Relaxed structures: Fd-3m ZnCr2O4(110) on R-3 Ba2BiSbO6(11-20)

1 cell of ZnCr2O4(110) on 1 of Ba2BiSbO6(11-20), with [1-10] along [1-10-1]; the film is strained by +3.8% and +1.8% in the plane and −2.3% along its normal. The learned potential PET-MAD placed the film on the substrate, for up to three pairs of terminations. DFT then relaxed up to 6 Å on each side of the interface, with the rest of the substrate held and the rest of the film rigid, and the same atoms of each slab alone.

The interface (12 Ba, 6 Bi, 28 Cr, 92 O, 6 Sb and 14 Zn atoms), relaxed in r2SCAN+rVV10:
158
Lattice="6.0145 0 0 -0.1034 8.5416 0 0 0 51.84" pbc="T T F"
O 5.295 4.296 6.733
O 1.667 0.005 6.802
Bi 3.452 4.273 7.585
Ba 0.333 2.189 7.798
Ba 0.265 6.415 7.839
O 3.272 2.019 7.948
Sb 3.131 0.03 8.011
O 3.193 6.58 8.053
O 4.989 0.059 8.627
O 1.356 4.189 9.536
O 4.432 4.21 9.5
O 2.1 0.081 9.665
O -0.06 6.307 10.668
Ba 2.936 6.304 10.848
Bi 0.088 0.001 10.909
Ba 2.999 2.316 10.862
Sb 5.949 4.313 10.867
O 5.941 2.329 11.1
O 4.415 4.459 12.144
O 1.205 4.488 12.432
O 1.647 8.325 12.389
O 4.451 8.354 12.677
O 3.004 1.977 13.639
Sb 3.007 0 13.927
Ba 5.979 2.129 13.927
Bi 2.956 4.271 13.927
Ba -0.068 6.413 13.927
O 2.907 6.564 14.215
O 1.46 0.188 15.177
O 4.706 4.054 15.422
O 4.264 0.217 15.465
O 1.496 4.083 15.71
O -0.055 6.248 16.672
Bi 0 0 16.96
Ba 2.991 2.142 16.96
Sb -0.052 4.271 16.96
Ba 2.92 6.4 16.96
O 5.966 2.294 17.248
O 4.415 4.459 18.21
O 1.205 4.488 18.498
O 1.647 8.325 18.455
O 4.451 8.354 18.743
O 3.076 1.961 19.704
Ba -0.071 6.461 19.935
Ba 5.93 2.227 19.952
Sb 2.87 8.539 19.983
Bi 2.918 4.294 20.094
O 2.779 6.526 20.181
O 1.342 0.176 21.12
O 4.706 4.693 21.545
O 4.097 0.002 21.594
O 1.476 4.161 21.99
O 5.529 2.346 22.769
Bi 5.938 0.213 22.854
Sb 5.844 4.261 23.1
Ba 2.938 6.374 23.059
O 0.192 6.235 23.368
Ba 3.043 1.951 23.803
O 4.185 4.304 24.368
O 1.36 0.025 24.68
O 4.494 7.973 24.665
O 0.708 3.941 24.851
Cr 0.166 7.037 25.116
Cr 5.146 4.084 26.106
O 1.83 6.211 26.077
Zn 0.622 1.161 26.228
O 4.994 2.151 26.164
Zn 3.47 7.334 26.23
O 2.218 2.281 26.262
Cr 2.05 4.191 26.263
O 5.122 6.061 26.35
O 3.621 4.078 27.427
Cr 3.636 2.035 27.541
O 0.598 4.247 27.516
O 3.617 0.013 27.728
Cr 0.547 6.246 27.653
O 0.506 8.282 27.69
O 2.247 1.89 29.046
O 4.999 1.885 29.045
Zn 3.583 5.242 29.037
O 1.949 6.408 29.04
Cr 2.028 8.432 29.043
Cr 5.033 8.427 29.041
Zn 0.612 3.004 29.079
O 5.193 6.405 29.072
O 3.642 0.015 30.367
O 0.533 8.287 30.368
Cr 3.617 2.017 30.475
Cr 0.558 6.286 30.473
O 3.592 4.018 30.581
O 0.583 4.284 30.581
Zn 0.612 0.98 31.916
O 2.228 2.156 31.916
O 4.997 2.159 31.915
Cr 2.087 4.152 31.916
Cr 5.095 4.151 31.916
O 1.947 6.147 31.916
O 5.193 6.143 31.915
Zn 3.562 7.322 31.914
O 3.592 4.016 33.251
O 0.583 4.286 33.25
Cr 3.617 2.015 33.356
Cr 0.558 6.287 33.358
O 3.642 0.014 33.464
O 0.533 8.289 33.464
O 2.237 1.872 34.798
O 5.006 1.876 34.798
Zn 0.607 3.051 34.797
Zn 3.568 5.25 34.799
O 1.938 6.43 34.798
O 5.183 6.427 34.798
Cr 2.037 8.422 34.798
Cr 5.042 8.422 34.799
O 3.642 0.015 36.133
O 0.533 8.287 36.134
Cr 3.617 2.017 36.24
Cr 0.558 6.286 36.239
O 3.592 4.018 36.346
O 0.583 4.284 36.347
Zn 0.612 0.98 37.681
O 2.228 2.156 37.681
O 4.997 2.159 37.681
Cr 2.087 4.152 37.681
Cr 5.095 4.151 37.681
O 1.947 6.147 37.681
O 5.193 6.143 37.681
Zn 3.562 7.322 37.68
O 3.592 4.016 39.016
O 0.583 4.286 39.016
Cr 3.617 2.015 39.121
Cr 0.558 6.287 39.123
O 3.642 0.014 39.23
O 0.533 8.289 39.229
Zn 0.608 2.954 40.496
O 1.955 6.421 40.537
O 5.163 6.417 40.535
O 2.277 1.886 40.578
O 4.969 1.888 40.571
Zn 3.567 5.204 40.57
Cr 2.022 8.465 40.554
Cr 5.057 8.472 40.555
Cr 0.554 6.3 41.904
O 0.532 8.277 41.879
O 3.535 8.54 41.901
O 0.578 4.299 41.967
Cr 3.602 1.951 42.228
O 3.584 4.072 42.275
Zn 3.573 7.08 43.08
Cr 1.933 4.041 43.322
Cr 5.236 4.034 43.32
O 5.15 6.076 43.346
O 2.118 2.193 43.416
O 5.08 2.185 43.416
O 1.988 6.088 43.352
Zn 0.604 0.914 43.704
O 0.571 4.458 44.704
Cr 0.557 6.363 44.651
O 0.52 8.066 45.039

The strained slab of Fd-3m ZnCr2O4(110) alone (28 Cr, 56 O and 14 Zn atoms), relaxed in r2SCAN+rVV10:
98
Lattice="6.0145 0 0 -0.1034 8.5416 0 0 0 33.6" pbc="T T F"
O 0.432 8.168 6.661
Cr 0.469 6.461 6.898
O 0.487 4.362 6.964
Zn 0.516 1.032 7.984
O 2.051 2.232 8.232
O 4.982 2.221 8.232
O 1.865 6.173 8.198
O 5.09 6.16 8.195
Cr 1.869 4.089 8.257
Cr 5.125 4.082 8.256
Zn 3.482 7.122 8.533
O 3.498 4.07 9.442
Cr 3.519 2.057 9.496
O 0.489 4.331 9.582
O 3.548 0.036 9.717
Cr 0.466 6.345 9.655
O 0.439 8.332 9.733
O 2.156 1.918 11.044
O 4.892 1.92 11.044
Zn 3.476 5.236 11.046
O 1.856 6.443 11.043
O 5.084 6.441 11.041
Cr 1.933 8.474 11.045
Cr 4.958 8.476 11.046
Zn 0.514 3.002 11.089
O 3.548 0.043 12.369
O 0.44 8.315 12.37
Cr 3.523 2.044 12.477
Cr 0.465 6.314 12.475
O 3.499 4.045 12.583
O 0.489 4.312 12.583
Zn 0.519 1.007 13.918
O 2.134 2.184 13.917
O 4.903 2.187 13.917
Cr 1.993 4.179 13.918
Cr 5.002 4.179 13.917
O 1.853 6.175 13.917
O 5.099 6.171 13.917
Zn 3.469 7.349 13.916
O 3.498 4.044 15.252
O 0.489 4.313 15.252
Cr 3.524 2.043 15.357
Cr 0.464 6.315 15.359
O 3.548 0.041 15.466
O 0.44 8.316 15.466
O 2.143 1.9 16.8
O 4.912 1.904 16.8
Zn 0.513 3.079 16.799
Zn 3.474 5.278 16.8
O 1.844 6.457 16.799
O 5.089 6.455 16.8
Cr 1.943 8.45 16.8
Cr 4.949 8.45 16.8
O 3.548 0.043 18.134
O 0.44 8.315 18.135
Cr 3.523 2.044 18.242
Cr 0.465 6.314 18.24
O 3.499 4.045 18.348
O 0.489 4.312 18.348
Zn 0.519 1.007 19.683
O 2.134 2.184 19.683
O 4.903 2.187 19.682
Cr 1.993 4.179 19.683
Cr 5.002 4.179 19.683
O 1.853 6.175 19.683
O 5.099 6.171 19.682
Zn 3.469 7.349 19.681
O 3.498 4.044 21.018
O 0.489 4.313 21.017
Cr 3.524 2.043 21.123
Cr 0.464 6.315 21.125
O 3.548 0.041 21.231
O 0.44 8.316 21.231
Zn 0.515 2.982 22.498
O 1.862 6.449 22.538
O 5.069 6.445 22.537
O 2.183 1.914 22.579
O 4.875 1.916 22.573
Zn 3.474 5.232 22.572
Cr 1.928 8.493 22.556
Cr 4.963 8.499 22.557
O 3.545 0.026 23.903
Cr 0.46 6.328 23.905
O 0.438 8.305 23.881
O 0.485 4.326 23.968
Cr 3.508 1.978 24.229
O 3.491 4.099 24.277
Zn 3.479 7.107 25.082
Cr 1.839 4.069 25.324
Cr 5.142 4.061 25.321
O 5.056 6.104 25.347
O 2.024 2.221 25.418
O 4.986 2.213 25.418
O 1.894 6.116 25.354
Zn 0.51 0.942 25.706
O 0.477 4.486 26.706
Cr 0.464 6.39 26.652
O 0.426 8.094 27.041

The interface (12 Ba, 6 Bi, 28 Cr, 92 O, 6 Sb and 14 Zn atoms), relaxed in r2SCAN+rVV10:
158
Lattice="6.0145 0 0 -0.1034 8.5416 0 0 0 51.84" pbc="T T F"
O 0.68 4.296 6.756
O 4.237 8.514 6.796
Bi 2.514 4.289 7.631
Ba 5.656 2.16 7.729
Ba 5.61 6.386 7.805
O 2.742 2.007 7.937
Sb 2.897 0.021 8.025
O 2.642 6.573 8.089
O 1.027 0.048 8.605
O 4.695 4.133 9.334
O 1.593 4.222 9.613
O 3.909 0.083 9.692
O -0.076 6.296 10.616
Ba 2.975 2.303 10.845
Sb 5.953 4.305 10.813
Bi 5.972 0.004 10.859
Ba 2.892 6.33 10.867
O 0.01 2.326 11.076
O 4.415 4.459 12.091
O 1.647 8.325 12.337
O 1.205 4.488 12.379
O 4.451 8.354 12.624
O 3.004 1.977 13.587
Sb 3.007 0 13.874
Ba 5.979 2.129 13.874
Bi 2.956 4.271 13.874
Ba -0.068 6.413 13.874
O 2.907 6.564 14.162
O 1.46 0.188 15.124
O 4.264 0.217 15.412
O 4.706 4.054 15.37
O 1.496 4.083 15.658
O -0.055 6.248 16.62
Bi 0 0 16.907
Ba 2.991 2.142 16.907
Sb -0.052 4.271 16.907
Ba 2.92 6.4 16.907
O 5.966 2.294 17.195
O 4.415 4.459 18.157
O 1.205 4.488 18.445
O 1.647 8.325 18.403
O 4.451 8.354 18.69
O 3.146 1.96 19.639
Sb 3.037 0.002 19.927
Ba -0.01 2.191 19.865
Ba -0.035 6.488 19.902
Bi 2.98 4.258 20.019
O 2.872 6.549 20.157
O 1.505 0.174 21.136
O 4.928 4.378 21.128
O 4.284 8.514 21.506
O 1.536 3.925 21.984
Bi -0.003 0.306 22.855
Sb 5.827 4.235 22.866
Ba 2.789 6.663 22.948
O 5.319 2.347 23.012
O 0.184 6.25 22.967
O 4.233 4.855 23.936
Ba 2.757 2.483 24.077
O 0.548 4.288 24.76
Cr 5.573 6.069 24.872
O 5.423 8.113 24.894
O 2.511 8.411 24.873
O 1.265 1.871 26.212
O 4.124 1.91 26.228
Zn 5.74 3.03 26.238
O 0.925 6.475 26.236
Cr 1.047 8.467 26.182
Cr 3.995 8.45 26.191
O 4.191 6.373 26.287
Zn 2.518 5.49 26.535
O 2.625 0.015 27.521
O 5.533 8.329 27.526
Cr 2.669 2.016 27.568
O 2.622 4.043 27.749
Cr 5.583 6.343 27.69
O 5.634 4.309 27.767
Zn 5.664 1.023 29.05
O 1.282 2.168 29.068
O 4.024 2.172 29.078
Cr 1.117 4.162 29.089
Cr 4.135 4.165 29.084
O 0.985 6.193 29.079
O 4.209 6.19 29.1
Zn 2.592 7.376 29.103
O 2.629 4.051 30.405
O 5.634 4.32 30.406
Cr 2.654 2.05 30.513
Cr 5.609 6.322 30.511
O 2.678 0.048 30.619
O 5.584 8.323 30.619
O 1.274 1.907 31.953
O 4.043 1.91 31.954
Zn 5.658 3.086 31.954
Zn 2.605 5.286 31.953
O 0.974 6.464 31.953
O 4.22 6.461 31.954
Cr 1.072 8.456 31.954
Cr 4.08 8.456 31.954
O 2.678 0.049 33.289
O 5.584 8.322 33.288
Cr 2.653 2.051 33.394
Cr 5.609 6.32 33.396
O 2.629 4.052 33.502
O 5.634 4.319 33.502
Zn 5.664 1.015 34.835
O 1.265 2.19 34.837
O 4.033 2.193 34.836
Cr 1.125 4.185 34.837
Cr 4.131 4.186 34.837
O 0.984 6.181 34.837
O 4.229 6.178 34.836
Zn 2.599 7.357 34.837
O 2.629 4.051 36.171
O 5.634 4.32 36.172
Cr 2.654 2.05 36.279
Cr 5.609 6.322 36.277
O 2.678 0.048 36.385
O 5.584 8.323 36.385
O 1.274 1.907 37.719
O 4.043 1.91 37.719
Zn 5.658 3.086 37.72
Zn 2.605 5.286 37.718
O 0.974 6.464 37.719
O 4.22 6.461 37.719
Cr 1.072 8.456 37.719
Cr 4.08 8.456 37.72
O 2.678 0.049 39.054
O 5.584 8.322 39.054
Cr 2.653 2.051 39.159
Cr 5.609 6.32 39.161
O 2.629 4.052 39.268
O 5.634 4.319 39.267
Zn 5.662 1.112 40.534
O 1.302 2.178 40.609
O 3.994 2.18 40.616
Cr 1.11 4.136 40.593
Cr 4.146 4.142 40.593
O 1.004 6.19 40.574
O 4.212 6.186 40.575
Zn 2.6 7.404 40.608
O 2.632 4.068 41.939
O 5.635 4.331 41.917
Cr 5.613 6.308 41.942
O 5.589 8.309 42.005
Cr 2.668 2.115 42.266
O 2.583 8.536 42.313
Zn 2.594 5.528 43.118
Cr 1.035 0.032 43.358
Cr 4.338 0.025 43.36
O 1.017 6.531 43.384
O 4.179 6.519 43.391
O 1.191 1.881 43.454
O 4.153 1.873 43.454
Zn 5.667 3.152 43.742
Cr 5.61 6.245 44.689
O 5.596 8.15 44.742
O 5.647 4.542 45.077
